Relaxed surfaces of Ca3Ga2O6 (I4/mmm)

Miller indices refer to the conventional cell with roughly a = 3.8 Å, c = 18.9 Å. A slab's termination, or an adsorbate's site, needn't be the most stable one. Unless it was free, the lattice is the bulk crystal's, which may come from another functional.

A (101) slab (9 Ca, 6 Ga and 18 O atoms), relaxed in r2SCAN:
33
Lattice="3.766 0 0 -1.883 9.6639 0 0 0 25.4972" pbc="T T F"
O 0 1.863 7.422
Ga 1.883 2.297 7.779
O 1.883 3.984 8.461
O 0 7.753 8.621
Ca 1.883 6.204 8.7
Ca 1.883 9.556 8.92
O 1.883 1.19 9.315
Ca 0 3.434 9.868
O 0 5.571 10.413
Ga 0 7.431 10.539
O 1.883 7.849 10.579
O 0 1.191 11.172
Ga 1.883 1.468 11.251
O 1.883 3.3 11.647
Ca 1.883 5.527 12.156
O 0 7.478 12.474
Ca 1.883 8.93 12.749
O 1.883 0.718 13.023
Ca 0 2.669 13.341
O 0 4.896 13.85
Ga 0 6.729 14.246
O 1.883 7.006 14.326
O 0 0.347 14.918
Ga 1.883 0.766 14.958
O 1.883 2.626 15.085
Ca 1.883 4.763 15.63
O 0 7.006 16.183
Ca 1.883 8.304 16.578
Ca 0 1.992 16.797
O 1.883 0.443 16.876
O 0 4.212 17.036
Ga 0 5.899 17.718
O 1.883 6.333 18.075

A (001) slab (12 Ca, 8 Ga and 24 O atoms), relaxed in r2SCAN:
44
Lattice="3.766 0 0 0 7.5319 0 0 0 32.0855" pbc="T T F"
O 3.763 3.991 7.435
O 3.763 7.252 7.42
Ca 1.88 5.666 7.591
Ca 1.88 1.913 7.963
Ga 3.763 3.859 9.274
Ga 3.763 7.44 9.257
O 3.763 1.879 9.436
O 1.88 0.025 9.66
O 1.88 3.732 9.695
O 3.763 5.648 9.961
Ca 1.88 1.882 11.221
Ca 1.88 5.633 11.311
O 3.763 1.888 12.615
O 1.88 7.521 12.776
O 1.88 3.765 12.852
O 3.763 5.641 13.042
Ga 3.763 0.044 13.176
Ga 3.763 3.715 13.244
Ca 1.88 5.674 14.675
Ca 1.88 1.866 14.804
O 3.763 0.168 15.019
O 3.763 3.587 15.103
O 1.88 5.817 16.932
O 1.88 1.703 17.016
Ca 3.763 0.004 17.231
Ca 3.763 3.724 17.361
Ga 1.88 5.687 18.791
Ga 1.88 1.826 18.86
O 1.88 3.761 18.993
O 3.763 5.637 19.185
O 3.763 1.881 19.258
O 1.88 7.513 19.421
Ca 3.763 3.772 20.724
Ca 3.763 7.514 20.815
O 1.88 3.755 22.074
O 3.763 1.841 22.364
O 3.763 5.667 22.352
O 1.88 7.52 22.601
Ga 1.88 1.967 22.769
Ga 1.88 5.546 22.773
Ca 3.763 0.005 24.072
Ca 3.763 3.754 24.447
O 1.88 2.114 24.609
O 1.88 5.373 24.608

A (100) slab (18 Ca, 12 Ga and 36 O atoms), relaxed in r2SCAN with the first 22 atoms held:
66
Lattice="3.766 0 0 0 18.9573 0 0 0 24.4349" pbc="T T F"
Ca 0 0 11.276
O 1.883 1.55 11.276
Ca 0 3.452 11.276
O 0 5.685 11.276
Ga 0 7.538 11.276
O 1.883 7.928 11.276
O 1.883 11.029 11.276
Ga 0 11.419 11.276
O 0 13.272 11.276
Ca 0 15.505 11.276
O 1.883 17.407 11.276
O 0 1.55 13.159
Ga 1.883 1.94 13.159
O 1.883 3.793 13.159
Ca 1.883 6.026 13.159
O 0 7.928 13.159
Ca 1.883 9.479 13.159
O 0 11.029 13.159
Ca 1.883 12.931 13.159
O 1.883 15.164 13.159
Ga 1.883 17.017 13.159
O 0 17.407 13.159
O 1.883 1.663 7.44
O 1.883 7.762 7.381
O 1.883 11.196 7.381
O 1.883 17.295 7.44
Ca 0 0 7.498
Ga 0 7.323 7.6
Ga 0 11.635 7.6
Ca 0 3.371 7.8
Ca 0 15.586 7.8
O 0 5.532 7.918
O 0 13.425 7.918
Ca 1.883 9.479 9.241
O 0 1.451 9.351
Ga 1.883 1.841 9.379
Ca 1.883 5.947 9.428
O 0 7.979 9.375
O 0 10.979 9.375
Ca 1.883 13.01 9.428
Ga 1.883 17.116 9.379
O 0 17.507 9.351
O 1.883 3.698 9.477
O 1.883 15.259 9.477
Ca 0 3.531 15.007
O 0 5.781 14.957
O 0 13.177 14.957
Ca 0 15.426 15.007
O 1.883 1.5 15.06
Ga 0 7.637 15.056
O 1.883 8.028 15.083
O 1.883 10.929 15.083
Ga 0 11.32 15.056
O 1.883 17.457 15.06
Ca 0 0 15.194
O 1.883 3.946 16.517
O 1.883 15.011 16.517
Ca 1.883 6.108 16.635
Ca 1.883 12.85 16.635
Ga 1.883 2.156 16.835
Ga 1.883 16.801 16.835
Ca 1.883 9.479 16.937
O 0 7.816 16.995
O 0 11.141 16.995
O 0 1.717 17.054
O 0 17.24 17.054

A (102) slab (18 Ca, 12 Ga and 36 O atoms), relaxed in r2SCAN with the first 28 atoms held:
66
Lattice="3.766 0 0 0 20.3988 0 0 0 27.0463" pbc="T T F"
Ga 0 7.006 11.471
O 1.883 7.368 11.615
O 1.883 17.568 11.615
Ca 1.883 12.712 11.712
O 1.883 2.83 11.838
Ca 0 19.008 12.187
O 1.883 14.788 12.537
Ca 1.883 4.905 12.663
O 1.883 0.05 12.76
O 1.883 10.25 12.76
Ga 0 10.612 12.904
Ga 1.883 16.51 13.221
O 0 6.673 13.365
O 0 16.872 13.365
Ca 0 1.818 13.462
O 0 12.334 13.588
Ca 1.883 8.114 13.937
O 0 3.893 14.287
Ca 0 14.409 14.413
O 0 9.554 14.51
O 0 19.754 14.51
Ga 1.883 20.116 14.654
Ga 0 5.615 14.971
O 1.883 5.978 15.115
O 1.883 16.177 15.115
Ca 1.883 11.322 15.212
O 1.883 1.44 15.338
Ca 0 17.618 15.687
O 0 2.252 7.329
Ga 1.883 2.721 7.703
O 1.883 4.295 8.585
Ca 0 0.176 8.653
O 1.883 19.331 8.998
O 1.883 11.556 9.128
O 1.883 1.633 9.238
Ca 1.883 6.299 9.383
Ga 0 11.917 9.516
O 0 17.061 9.551
O 0 7.81 9.699
Ga 1.883 17.71 9.685
Ca 0 3.304 9.952
Ca 1.883 9.418 10.376
O 0 13.461 10.479
O 0 5.239 10.945
O 0 10.686 10.945
O 0 0.667 10.959
Ga 1.883 1.112 11.095
Ca 0 15.527 11.138
O 1.883 13.528 15.855
Ca 1.883 3.532 16.118
O 1.883 8.774 16.246
O 1.883 19.138 16.329
Ga 0 9.171 16.41
Ca 0 0.552 16.701
Ga 1.883 15.132 16.662
O 0 5.471 16.928
O 0 10.976 16.857
O 0 15.443 17.119
O 0 2.64 17.401
Ca 1.883 6.808 17.559
Ca 0 12.862 18.065
O 0 8.419 18.179
Ga 0 4.209 18.335
Ca 1.883 10.092 18.443
O 1.883 4.581 18.732
O 1.883 12.19 18.914
